Relaxed point defects in Sb2Zn4O9 (P-3c1)

Each is one defect in a periodic cell, named by the atoms that it adds and removes. Nearby atoms may have rearranged, and its site needn't be the most stable one. Unless it was free, the lattice is the bulk crystal's, which may come from another functional.

One interstitial O atom (O73Sb16Zn32, charge -1, atomic moments summing to 0.9 μB), loosely relaxed in r2SCAN:
121
Lattice="10.4114 0 0 5.2057 9.0165 0 0 0 13.9951" pbc="T T T"
O 6.034 0.601 0.159
Zn 13.001 7.513 0.241
Zn 5.171 3.04 0.277
Zn 10.399 3.013 0.314
Zn 7.807 7.536 0.335
O 3.43 0.149 1.246
O 8.609 0.146 1.212
O 0.95 1.467 1.217
O 8.548 2.932 1.228
O 3.315 2.954 1.19
O 11.23 4.617 1.236
O 6.053 4.692 1.212
O 3.568 5.982 1.227
O 8.77 5.977 1.217
O 5.963 7.465 1.229
O 11.201 7.356 1.325
O 5.915 1.919 1.796
Sb 5.237 0.045 1.965
Sb 10.372 0.018 2.025
Sb 7.795 4.529 2.044
Sb 12.989 4.526 2.034
Zn 2.596 1.506 2.674
Zn 7.787 1.546 2.713
Zn 5.192 6.024 2.678
Zn 10.396 6.046 2.719
O 1.439 0.014 3.518
O 6.665 0.014 3.51
O 9.646 1.296 3.521
O 12.268 3.234 3.526
O 4.078 4.505 3.516
O 9.284 4.533 3.526
O 7.06 5.818 3.532
O 12.273 5.785 3.539
O 9.65 7.754 3.523
O 14.848 7.754 3.513
O 4.36 1.255 3.633
O 7.084 3.286 3.578
Zn 5.195 2.975 4.317
Zn 7.8 7.543 4.346
Zn 12.985 7.526 4.345
Zn 10.405 3.023 4.356
Sb 5.167 0.002 5
Sb 10.398 0.01 5.007
Sb 2.608 4.512 5.009
Sb 7.801 4.535 5.029
O 5.976 1.576 5.819
O 11.178 1.588 5.812
O 3.579 3.062 5.841
O 8.791 3.069 5.83
O 6.049 4.4 5.841
O 11.263 4.398 5.827
O 8.584 6.104 5.833
O 13.785 6.099 5.815
O 6.172 7.564 5.809
O 11.389 7.57 5.807
O 13.852 8.906 5.82
O 8.641 8.879 5.867
Zn 2.607 1.506 6.736
Zn 7.799 1.51 6.729
Zn 5.2 6.018 6.726
Zn 10.419 6.029 6.734
Zn 5.209 2.999 7.297
Zn 10.413 3.013 7.295
Zn 7.823 7.516 7.31
Zn 13.012 7.531 7.299
O 1.777 0.131 8.205
O 6.956 0.121 8.235
O 4.246 1.463 8.248
O 9.445 1.464 8.203
O 1.831 2.926 8.213
O 7.047 2.934 8.221
O 4.365 4.634 8.215
O 9.573 4.632 8.225
O 6.841 5.966 8.222
O 12.05 5.971 8.207
O 4.449 7.447 8.204
O 9.647 7.438 8.217
Sb 0.031 0.012 9.015
Sb 2.608 4.505 9.023
Sb 7.821 4.509 9.041
Sb 10.409 9.006 9.088
Zn 2.639 1.497 9.711
Zn 7.819 1.495 9.671
Zn 5.231 6.024 9.663
Zn 10.41 6.017 9.681
O 3.754 0.018 10.546
O 0.767 1.283 10.511
O 5.982 1.291 10.54
O 8.555 3.224 10.525
O 3.34 3.254 10.498
O 6.337 4.511 10.523
O 11.543 4.521 10.509
O 3.364 5.791 10.503
O 8.554 5.782 10.528
O 5.994 7.738 10.499
O 11.125 7.718 10.497
O 14.194 9.015 10.468
Zn 13.021 7.483 11.164
Zn 5.2 3.015 11.309
Zn 10.427 3.004 11.351
Zn 7.886 7.541 11.381
Sb 2.606 4.515 12.004
Sb 7.814 4.51 12.015
Sb 5.235 8.991 11.986
Sb 5.301 0.081 12.141
O 12.414 8.779 12.5
O 4.314 1.694 12.663
O 9.673 1.567 12.795
O 6.835 3.047 12.833
O 12.019 3.06 12.799
O 4.367 4.42 12.806
O 9.565 4.382 12.83
O 7.07 6.102 12.818
O 12.235 6.066 12.831
O 14.702 7.533 12.81
O 6.979 8.892 12.826
O 9.487 7.602 12.852
Zn 2.591 1.518 13.715
Zn 7.862 1.476 13.661
Zn 5.231 6.026 13.732
Zn 10.415 6.014 13.766

One interstitial Zn atom (O72Sb16Zn33, charge +2), loosely relaxed in r2SCAN:
121
Lattice="10.4114 0 0 5.2057 9.0165 0 0 0 13.9951" pbc="T T T"
Zn 10.423 2.994 0.273
Zn 7.807 7.504 0.273
Zn 13.024 7.515 0.271
O 3.446 0.123 1.203
O 8.653 0.133 1.199
O 1.011 1.453 1.199
O 6.095 1.518 1.242
O 8.586 2.905 1.202
O 3.489 2.975 1.244
O 6.055 4.504 1.244
O 11.248 4.624 1.197
O 3.606 5.967 1.204
O 8.803 5.976 1.197
O 5.976 7.409 1.203
O 11.2 7.415 1.197
Sb 7.865 4.506 2.007
Sb 12.99 4.541 2.003
Sb 5.213 9.009 2.002
Sb 10.401 8.965 2.005
Zn 5.209 3.002 2.411
Zn 2.565 1.467 2.685
Zn 7.859 1.465 2.681
Zn 10.418 6.006 2.667
Zn 5.219 6.06 2.69
O 4.477 1.329 3.496
O 9.699 1.277 3.491
O 1.89 3.234 3.485
O 7.024 3.193 3.493
O 4.135 4.472 3.493
O 9.294 4.484 3.493
O 7.083 5.759 3.488
O 12.297 5.786 3.494
O 9.666 7.739 3.494
O 14.871 7.745 3.493
O 6.685 8.99 3.491
O 11.877 9.013 3.486
Zn 10.426 2.987 4.351
Zn 7.801 7.509 4.354
Zn 13.029 7.514 4.352
Zn 5.218 2.995 4.883
Sb 7.842 4.522 4.992
Sb 12.991 4.507 4.994
Sb 5.215 9.01 4.989
Sb 10.428 8.978 4.993
O 11.19 1.576 5.79
O 8.785 3.036 5.778
O 11.241 4.382 5.783
O 8.604 6.105 5.783
O 13.806 6.07 5.781
O 6.197 7.548 5.789
O 11.415 7.523 5.782
O 8.669 8.903 5.782
O 13.869 8.885 5.791
O 5.994 1.497 5.882
O 3.529 3.071 5.879
O 6.124 4.422 5.879
Zn 2.588 1.476 6.734
Zn 7.847 1.487 6.734
Zn 5.208 6.031 6.735
Zn 10.42 6.003 6.726
Zn 10.42 2.997 7.291
Zn 7.815 7.506 7.292
Zn 13.021 7.507 7.289
Zn 5.211 2.997 7.586
O 1.762 0.111 8.191
O 6.976 0.103 8.206
O 4.218 1.43 8.222
O 9.44 1.451 8.191
O 1.828 2.917 8.204
O 7.068 2.918 8.219
O 4.354 4.642 8.223
O 9.577 4.625 8.187
O 6.839 5.97 8.206
O 12.032 5.963 8.189
O 4.44 7.426 8.19
O 9.649 7.419 8.189
Sb 7.835 4.521 9.01
Sb 12.992 4.503 9.011
Sb 5.214 9.006 9.001
Sb 10.43 8.982 9.012
Zn 2.604 1.479 9.67
Zn 7.832 1.495 9.668
Zn 5.204 6.013 9.672
Zn 10.419 6.003 9.668
O 0.749 1.267 10.496
O 5.959 1.262 10.486
O 3.335 3.219 10.486
O 8.566 3.233 10.49
O 6.346 4.511 10.485
O 11.531 4.497 10.509
O 8.559 5.79 10.508
O 13.741 5.781 10.491
O 5.949 7.726 10.495
O 11.167 7.719 10.509
O 8.948 8.991 10.49
O 14.148 9.01 10.496
Zn 5.213 2.999 11.146
Zn 10.42 2.99 11.33
Zn 7.81 7.505 11.332
Zn 13.026 7.508 11.332
Sb 2.603 4.509 11.974
Sb 7.83 4.5 11.972
Sb 5.213 9.005 11.97
Sb 10.415 8.998 11.972
O 4.385 1.563 12.738
O 6.867 2.999 12.737
O 4.386 4.427 12.736
O 9.681 1.578 12.796
O 12.076 3.051 12.835
O 9.572 4.371 12.807
O 7.033 6.043 12.83
O 12.256 6.084 12.807
O 9.429 7.556 12.806
O 14.623 7.569 12.799
O 6.957 8.854 12.798
O 12.148 8.915 12.833
Zn 2.585 1.452 13.686
Zn 7.867 1.498 13.68
Zn 5.191 6.037 13.694
Zn 10.416 6.008 13.674
Zn 5.21 2.997 13.888

One interstitial Sb atom (O72Sb17Zn32, charge +5), loosely relaxed in r2SCAN:
121
Lattice="10.4114 0 0 5.2057 9.0165 0 0 0 13.9951" pbc="T T T"
Sb 2.604 1.499 0.132
Zn 5.35 3.122 0.335
Zn 10.236 3.069 0.335
Zn 7.839 7.327 0.332
Zn 13.014 7.512 0.354
O 3.399 0.079 1.222
O 8.673 0.138 1.209
O 0.968 1.523 1.212
O 6.12 1.457 1.162
O 3.437 2.906 1.214
O 8.501 2.909 1.247
O 11.295 4.569 1.161
O 6.077 4.706 1.248
O 3.592 5.943 1.211
O 8.845 5.906 1.247
O 11.16 7.438 1.214
O 6.013 7.494 1.162
Sb 5.239 0.004 2.056
Sb 7.808 4.507 2.097
Sb 12.993 4.534 2.058
Sb 5.194 8.983 2.055
Zn 7.828 1.513 2.723
Zn 5.206 5.987 2.724
Zn 10.39 6.022 2.724
Zn 2.605 1.499 3.401
O 6.7 0.012 3.513
O 4.504 1.297 3.524
O 9.703 1.257 3.499
O 7.075 3.225 3.548
O 12.244 3.248 3.52
O 4.047 4.492 3.501
O 9.285 4.511 3.548
O 7.067 5.783 3.549
O 12.253 5.796 3.511
O 4.47 7.714 3.51
O 9.676 7.775 3.503
O 6.68 8.976 3.521
Zn 5.238 3.044 4.38
Zn 10.363 3.012 4.38
Zn 7.825 7.465 4.382
Zn 13.014 7.514 4.361
Sb 12.991 4.551 5.03
Sb 10.46 9.014 5.036
Sb 15.591 8.974 5.032
Sb 7.809 4.506 5.055
O 5.993 1.589 5.823
O 11.179 1.575 5.761
O 8.793 3.039 5.842
O 3.585 3.056 5.761
O 6.047 4.388 5.844
O 11.244 4.394 5.819
O 8.587 6.093 5.843
O 13.791 6.106 5.83
O 6.188 7.537 5.818
O 11.407 7.544 5.833
O 8.662 8.893 5.764
O 13.846 8.89 5.832
Zn 2.603 1.505 6.412
Zn 7.808 1.502 6.742
Zn 5.207 6.01 6.741
Zn 10.412 6.008 6.741
Zn 5.242 3.026 7.288
Zn 10.37 3.021 7.288
Zn 7.812 7.465 7.288
Zn 13.013 7.512 7.313
O 1.673 0.043 8.144
O 4.323 1.423 8.148
O 1.81 3.026 8.143
O 9.449 1.467 8.238
O 7.031 2.915 8.247
O 4.357 4.602 8.236
O 9.571 4.625 8.245
O 6.821 5.972 8.246
O 9.619 7.443 8.24
O 6.994 0.117 8.27
O 12.014 5.993 8.267
O 4.414 7.4 8.268
Zn 2.599 1.495 8.98
Sb 7.808 4.504 9.025
Sb 13.021 4.545 9.03
Sb 10.443 8.986 9.033
Sb 15.575 8.996 9.032
Zn 7.783 1.511 9.663
Zn 5.228 6.022 9.663
Zn 10.413 5.978 9.663
O 8.925 0.025 10.539
O 8.491 3.21 10.536
O 6.346 4.56 10.536
O 8.587 5.743 10.536
O 3.369 5.779 10.538
O 11.128 7.711 10.541
O 5.879 1.249 10.601
O 0.764 1.324 10.554
O 3.373 3.183 10.555
O 11.592 4.461 10.597
O 5.954 7.8 10.597
O 8.88 9.008 10.557
Zn 10.319 3.045 11.269
Zn 5.291 3.06 11.269
Zn 7.816 7.407 11.268
Zn 13.014 7.511 11.347
Zn 2.605 1.502 11.365
Sb 10.332 0.029 12.028
Sb 7.809 4.505 12.027
Sb 2.672 4.558 12.028
Sb 10.421 8.926 12.033
O 9.637 1.633 12.832
O 6.793 3.038 12.814
O 4.407 4.358 12.833
O 9.587 4.359 12.814
O 7.044 6.117 12.813
O 12.255 6.083 12.842
O 9.383 7.524 12.839
O 14.632 7.568 12.843
O 12.157 8.881 12.844
O 1.778 0.14 12.864
O 4.191 1.462 12.864
O 1.843 2.891 12.861
Zn 7.789 1.489 13.746
Zn 5.206 6.031 13.746
Zn 10.433 5.995 13.748

One interstitial Sb atom (O72Sb17Zn32, charge +3), loosely relaxed in r2SCAN:
121
Lattice="10.4114 0 0 5.2057 9.0165 0 0 0 13.9951" pbc="T T T"
Zn 5.335 3.09 0.285
Zn 10.272 3.072 0.286
Zn 7.819 7.356 0.287
Zn 13.015 7.513 0.324
Sb 2.606 1.5 0.371
O 8.64 0.124 1.23
O 6.125 1.432 1.191
O 8.519 2.912 1.232
O 11.312 4.586 1.191
O 6.073 4.687 1.232
O 8.833 5.919 1.232
O 3.597 5.981 1.231
O 11.189 7.418 1.23
O 5.989 7.5 1.194
O 11.24 1.555 1.339
O 3.541 3.013 1.34
O 8.644 8.954 1.351
Sb 7.808 4.506 2.072
Sb 13.018 4.565 2.094
Sb 10.462 8.983 2.095
Sb 15.566 8.988 2.095
Zn 7.807 1.509 2.697
Zn 5.214 6.008 2.696
Zn 10.405 6.004 2.697
O 6.713 0.011 3.546
O 7.072 3.228 3.535
O 9.284 4.506 3.535
O 7.072 5.784 3.536
O 12.248 5.805 3.544
O 4.465 7.703 3.545
O 9.646 1.241 3.563
O 4.51 1.284 3.554
O 12.253 3.258 3.554
O 4.061 4.549 3.564
O 9.719 7.732 3.562
O 6.668 8.979 3.555
Zn 2.608 1.499 3.823
Zn 10.36 3.002 4.349
Zn 5.231 3.053 4.35
Zn 7.837 7.468 4.349
Zn 13.015 7.512 4.377
Sb 7.809 4.506 5.036
Sb 5.253 0.002 5.052
Sb 12.989 4.544 5.05
Sb 5.186 8.974 5.051
O 11.24 1.57 5.729
O 3.548 3.001 5.726
O 8.636 8.951 5.724
O 5.998 1.597 5.836
O 8.799 3.046 5.831
O 6.049 4.379 5.832
O 11.235 4.394 5.835
O 8.578 6.096 5.831
O 6.193 7.53 5.835
O 13.781 6.1 5.852
O 11.406 7.552 5.85
O 13.854 8.884 5.851
Zn 2.602 1.502 6.671
Zn 7.816 1.503 6.731
Zn 5.203 6.002 6.73
Zn 10.407 6.014 6.731
Zn 5.245 3.011 7.286
Zn 10.383 3.033 7.285
Zn 7.794 7.47 7.285
Zn 13.014 7.512 7.32
O 1.724 0.095 8.141
O 4.257 1.44 8.142
O 1.826 2.961 8.142
O 6.981 0.121 8.21
O 9.467 1.461 8.205
O 7.048 2.921 8.222
O 4.343 4.59 8.204
O 9.557 4.638 8.22
O 6.817 5.953 8.221
O 12.017 5.981 8.211
O 4.426 7.411 8.211
O 9.613 7.462 8.205
Sb 7.807 4.504 9.026
Sb 12.999 4.525 9.001
Sb 5.195 8.989 9.001
Sb 10.436 9.016 9.001
Zn 2.603 1.5 9.261
Zn 7.808 1.511 9.642
Zn 5.216 6 9.644
Zn 10.4 6 9.643
O 3.682 0.039 10.52
O 8.928 0.014 10.488
O 0.797 1.293 10.518
O 5.949 1.25 10.481
O 3.328 3.165 10.518
O 8.531 3.222 10.519
O 6.335 4.519 10.521
O 11.555 4.521 10.48
O 3.358 5.78 10.488
O 8.557 5.773 10.521
O 5.921 7.74 10.481
O 11.136 7.719 10.488
Zn 5.259 3.011 11.283
Zn 10.374 3.041 11.28
Zn 7.79 7.46 11.284
Zn 13.014 7.51 11.318
Zn 2.602 1.5 11.71
Sb 7.808 4.506 12.005
Sb 13.031 4.586 11.977
Sb 10.473 8.958 11.977
Sb 15.537 8.988 11.976
O 4.459 1.555 12.703
O 12.038 3.077 12.698
O 6.928 8.884 12.704
O 9.646 1.582 12.803
O 6.821 3.042 12.813
O 4.356 4.377 12.806
O 9.568 4.38 12.814
O 7.035 6.091 12.814
O 12.23 6.125 12.8
O 14.607 7.525 12.803
O 9.423 7.56 12.808
O 12.206 8.881 12.802
Zn 7.81 1.484 13.725
Zn 5.192 6.016 13.727
Zn 10.425 6.017 13.726

One interstitial Sb atom (O72Sb17Zn32, charge +4, atomic moments summing to 0.8 μB), loosely relaxed in r2SCAN:
121
Lattice="10.4114 0 0 5.2057 9.0165 0 0 0 13.9951" pbc="T T T"
Sb 2.604 1.5 0.177
Zn 5.347 3.118 0.321
Zn 10.241 3.068 0.32
Zn 7.838 7.332 0.323
Zn 13.014 7.51 0.345
O 3.417 0.045 1.23
O 8.66 0.134 1.212
O 0.934 1.524 1.227
O 6.125 1.454 1.171
O 3.459 2.932 1.231
O 8.504 2.909 1.243
O 11.293 4.574 1.17
O 6.078 4.701 1.244
O 8.844 5.907 1.243
O 3.596 5.953 1.213
O 11.17 7.428 1.215
O 6.008 7.488 1.173
Sb 7.809 4.506 2.089
Sb 13.001 4.539 2.059
Sb 10.448 9.007 2.059
Sb 15.594 8.986 2.057
Zn 7.819 1.509 2.712
Zn 5.207 5.994 2.713
Zn 10.399 6.015 2.712
O 6.702 0.009 3.521
O 4.505 1.293 3.531
O 9.687 1.251 3.517
Zn 2.604 1.499 3.523
O 7.076 3.226 3.546
O 12.244 3.25 3.53
O 4.05 4.505 3.517
O 9.284 4.51 3.547
O 7.067 5.781 3.547
O 12.256 5.795 3.521
O 4.468 7.712 3.519
O 9.688 7.761 3.517
O 6.677 8.973 3.53
Zn 5.234 3.046 4.369
Zn 10.359 3.006 4.37
Zn 7.832 7.464 4.37
Zn 13.014 7.512 4.364
Sb 12.991 4.548 5.039
Sb 5.18 8.973 5.038
Sb 10.46 9.014 5.039
Sb 7.808 4.506 5.055
O 5.995 1.59 5.826
O 11.197 1.574 5.75
O 3.574 3.036 5.751
O 8.795 3.041 5.841
O 6.045 4.385 5.84
O 11.241 4.394 5.825
O 8.585 6.094 5.84
O 13.788 6.102 5.838
O 6.189 7.535 5.825
O 11.406 7.546 5.84
O 8.653 8.908 5.751
O 13.848 8.887 5.839
Zn 2.602 1.5 6.507
Zn 7.81 1.502 6.74
Zn 5.206 6.009 6.739
Zn 10.411 6.01 6.74
Zn 5.24 3.02 7.284
Zn 10.377 3.024 7.285
Zn 7.806 7.471 7.285
Zn 13.014 7.512 7.314
O 1.688 0.069 8.135
O 4.299 1.423 8.137
O 1.82 3.008 8.136
O 9.452 1.468 8.227
O 7.032 2.917 8.239
O 4.356 4.6 8.227
O 9.57 4.627 8.239
O 6.821 5.97 8.238
O 9.616 7.447 8.229
O 6.991 0.12 8.257
O 12.015 5.991 8.255
O 4.418 7.406 8.256
Sb 7.808 4.505 9.023
Sb 13.018 4.541 9.024
Sb 10.439 8.993 9.025
Sb 15.585 8.999 9.024
Zn 2.602 1.501 9.063
Zn 7.786 1.51 9.66
Zn 5.225 6.023 9.66
Zn 10.413 5.983 9.66
O 3.668 0.006 10.545
O 8.928 0.024 10.528
O 0.776 1.324 10.543
O 3.365 3.171 10.542
O 8.498 3.212 10.528
O 6.343 4.554 10.529
O 8.582 5.75 10.529
O 3.367 5.777 10.527
O 11.129 7.715 10.528
O 5.889 1.258 10.571
O 11.58 4.467 10.569
O 5.956 7.79 10.568
Zn 10.326 3.042 11.269
Zn 5.282 3.056 11.27
Zn 7.816 7.418 11.271
Zn 13.014 7.512 11.341
Zn 2.603 1.501 11.435
Sb 10.333 0.016 12.026
Sb 7.808 4.506 12.02
Sb 2.658 4.565 12.024
Sb 10.434 8.937 12.025
O 9.632 1.63 12.82
O 6.796 3.036 12.809
O 4.405 4.365 12.821
O 9.587 4.364 12.81
O 7.042 6.116 12.81
O 12.247 6.099 12.832
O 9.387 7.524 12.823
O 14.622 7.552 12.834
O 12.174 8.881 12.834
O 1.766 0.113 12.86
O 4.224 1.47 12.859
O 1.822 2.918 12.859
Zn 7.792 1.488 13.741
Zn 5.204 6.028 13.742
Zn 10.43 6.002 13.741

O in place of one Zn atom (O73Sb16Zn31, charge +2), loosely relaxed in r2SCAN:
120
Lattice="10.4114 0 0 5.2057 9.0165 0 0 0 13.9951" pbc="T T T"
Zn 5.209 2.969 0.205
Zn 10.43 3 0.288
Zn 7.828 7.519 0.283
Zn 13.025 7.523 0.265
O 3.414 2.915 1.112
O 3.622 5.986 1.146
O 3.475 0.119 1.188
O 8.672 0.116 1.175
O 1.004 1.446 1.168
O 6.229 1.491 1.209
O 5.998 4.627 1.19
O 11.292 4.642 1.177
O 6.023 7.432 1.236
O 11.197 7.457 1.179
O 8.631 2.954 1.258
O 8.83 5.926 1.27
Sb 2.669 4.502 1.918
Sb 7.73 4.495 1.946
Sb 0.01 0.014 2.021
Sb 5.232 0.029 2.001
Zn 2.606 1.493 2.614
Zn 5.234 6.066 2.641
Zn 10.511 6.073 2.56
Zn 7.872 1.486 2.691
O 2.06 3.246 3.398
O 4.212 4.523 3.445
O 12.364 5.788 3.443
O 1.501 0.032 3.517
O 9.683 1.237 3.465
O 4.486 1.285 3.48
O 7.222 3.26 3.53
O 7.233 5.742 3.51
O 4.5 7.718 3.497
O 9.684 7.737 3.484
O 11.899 9.014 3.496
O 9.625 4.686 3.901
Zn 5.248 2.966 4.321
Zn 13.058 7.531 4.338
Zn 7.801 7.551 4.352
O 10.452 3.774 4.493
Sb 2.724 4.495 4.856
Sb 10.411 0.114 4.983
Sb 10.41 9.002 4.972
Sb 7.758 4.502 5.101
O 11.181 4.436 5.6
O 5.949 1.589 5.775
O 3.566 3.043 5.785
O 5.97 4.404 5.783
O 13.751 6.064 5.785
O 11.38 7.541 5.795
O 6.154 7.595 5.771
O 8.657 8.889 5.795
O 13.847 8.907 5.778
O 8.513 6.105 5.881
O 11.182 1.566 5.972
O 8.652 3.062 6.003
Zn 2.601 1.489 6.727
Zn 7.729 1.452 6.747
Zn 5.168 6.065 6.71
Zn 10.325 6.12 6.799
Zn 10.315 2.919 7.272
Zn 5.161 3.02 7.294
Zn 7.734 7.526 7.297
Zn 12.986 7.51 7.279
O 1.767 2.947 8.139
O 11.978 5.939 8.123
O 1.735 0.098 8.243
O 6.913 0.109 8.176
O 9.358 1.422 8.238
O 4.177 1.461 8.185
O 6.966 2.921 8.232
O 4.32 4.636 8.184
O 9.557 4.607 8.196
O 6.79 5.948 8.198
O 4.398 7.422 8.185
O 9.576 7.44 8.22
Sb 5.165 0.003 9.008
Sb 7.788 4.495 9.011
Sb 12.967 4.499 8.974
Sb 15.584 8.991 9.02
Zn 2.558 1.489 9.662
Zn 7.792 1.49 9.684
Zn 5.173 5.986 9.654
Zn 10.382 6.006 9.684
O 5.922 1.267 10.485
O 11.119 1.264 10.503
O 3.309 3.217 10.458
O 8.528 3.224 10.5
O 6.316 4.503 10.508
O 11.512 4.504 10.477
O 8.52 5.779 10.497
O 13.715 5.782 10.462
O 5.908 7.714 10.504
O 11.127 7.729 10.483
O 8.914 9.01 10.502
O 14.114 8.997 10.511
Zn 5.184 2.992 11.285
Zn 10.394 2.995 11.337
Zn 7.78 7.507 11.328
Zn 12.994 7.504 11.332
Sb 7.797 4.493 11.987
Sb 13.002 4.495 11.951
Sb 10.393 8.998 11.979
Sb 15.598 9.01 11.991
O 4.356 4.38 12.75
O 4.422 1.57 12.775
O 9.627 1.578 12.804
O 6.832 3.032 12.816
O 12.019 3.046 12.775
O 9.551 4.377 12.802
O 7.044 6.067 12.837
O 12.243 6.077 12.775
O 9.415 7.536 12.8
O 14.623 7.549 12.803
O 6.949 8.871 12.79
O 12.147 8.881 12.79
Zn 10.423 5.993 13.648
Zn 2.589 1.49 13.662
Zn 7.813 1.474 13.708
Zn 5.195 6.01 13.661

O in place of one Zn atom (O73Sb16Zn31, charge -2), loosely relaxed in r2SCAN:
120
Lattice="10.4114 0 0 5.2057 9.0165 0 0 0 13.9951" pbc="T T T"
Zn 5.188 3 0.306
Zn 7.783 7.51 0.283
Zn 12.957 7.509 0.269
Zn 10.428 2.984 0.453
O 0.915 1.284 1.016
O 8.597 0.088 1.138
O 3.431 0.119 1.179
O 6.154 1.449 1.196
O 3.341 2.935 1.195
O 8.549 2.933 1.182
O 6.049 4.611 1.205
O 11.294 4.638 1.234
O 3.582 5.994 1.168
O 8.77 5.969 1.168
O 5.955 7.398 1.176
O 11.145 7.431 1.209
Sb 7.807 4.52 2.036
Sb 2.654 4.554 2.027
Sb 10.377 9.015 2.026
Sb 15.535 8.951 2.003
Zn 2.48 1.428 2.587
Zn 7.784 1.526 2.666
Zn 5.241 6.017 2.707
Zn 10.407 5.969 2.729
O 9.557 1.129 3.426
O 11.288 2.573 3.388
O 6.649 0.006 3.492
O 4.421 1.282 3.493
O 7.044 3.212 3.502
O 4.11 4.578 3.531
O 9.225 4.558 3.468
O 7.043 5.783 3.507
O 12.278 5.825 3.527
O 4.445 7.666 3.489
O 9.645 7.732 3.503
O 6.655 8.929 3.462
O 2.163 3.29 3.562
Zn 5.179 3.041 4.344
Zn 13.04 7.571 4.34
Zn 7.765 7.479 4.356
Sb 5.179 0.014 4.972
Sb 10.422 0.119 4.952
Sb 7.884 4.453 4.974
Sb 12.988 4.58 5.076
O 5.944 1.592 5.791
O 6.098 4.406 5.799
O 8.568 6.089 5.799
O 13.811 6.147 5.841
O 6.17 7.613 5.781
O 11.388 7.594 5.8
O 8.655 8.9 5.815
O 13.871 8.921 5.785
O 8.707 3.043 5.938
O 3.606 3.118 5.853
O 11.221 1.47 6.016
O 11.312 4.504 5.956
Zn 2.641 1.525 6.72
Zn 7.779 1.491 6.711
Zn 5.258 6.045 6.651
Zn 10.383 6.067 6.73
Zn 10.41 3.013 7.07
Zn 5.219 3.06 7.273
Zn 7.779 7.532 7.265
Zn 13.036 7.527 7.279
O 6.954 0.126 8.188
O 4.234 1.484 8.197
O 9.411 1.485 8.231
O 1.824 2.935 8.223
O 9.572 4.639 8.22
O 4.344 4.656 8.22
O 6.827 5.972 8.203
O 4.448 7.456 8.194
O 9.627 7.455 8.194
O 1.797 0.098 8.281
O 6.993 2.931 8.259
O 12.047 6.024 8.269
Sb 5.202 0.015 9.005
Sb 10.415 0.029 8.998
Sb 7.816 4.511 9.011
Sb 12.996 4.517 9.023
Zn 5.198 6.021 9.637
Zn 2.588 1.519 9.659
Zn 7.82 1.515 9.658
Zn 10.407 6.005 9.66
O 3.727 0.011 10.492
O 5.944 1.283 10.499
O 11.14 1.288 10.513
O 3.341 3.229 10.518
O 8.546 3.242 10.515
O 6.33 4.525 10.507
O 11.53 4.507 10.526
O 3.341 5.784 10.526
O 8.545 5.801 10.51
O 5.923 7.737 10.494
O 11.141 7.741 10.492
O 14.125 9.014 10.492
Zn 5.209 3.016 11.336
Zn 7.79 7.518 11.315
Zn 13.009 7.515 11.322
Zn 10.401 3.004 11.396
Sb 5.192 -0.001 11.975
Sb 7.804 4.51 11.992
Sb 13.005 4.51 11.999
Sb 15.601 9.013 11.977
O 6.969 8.87 12.744
O 4.419 1.578 12.793
O 9.61 1.577 12.769
O 6.813 3.045 12.788
O 12.022 3.056 12.818
O 4.347 4.385 12.815
O 9.55 4.385 12.818
O 7.021 6.086 12.797
O 12.217 6.09 12.804
O 14.623 7.55 12.781
O 9.425 7.557 12.791
O 12.148 8.898 12.789
Zn 2.581 1.487 13.673
Zn 7.809 1.507 13.716
Zn 5.2 6.013 13.723
Zn 10.385 6.001 13.74
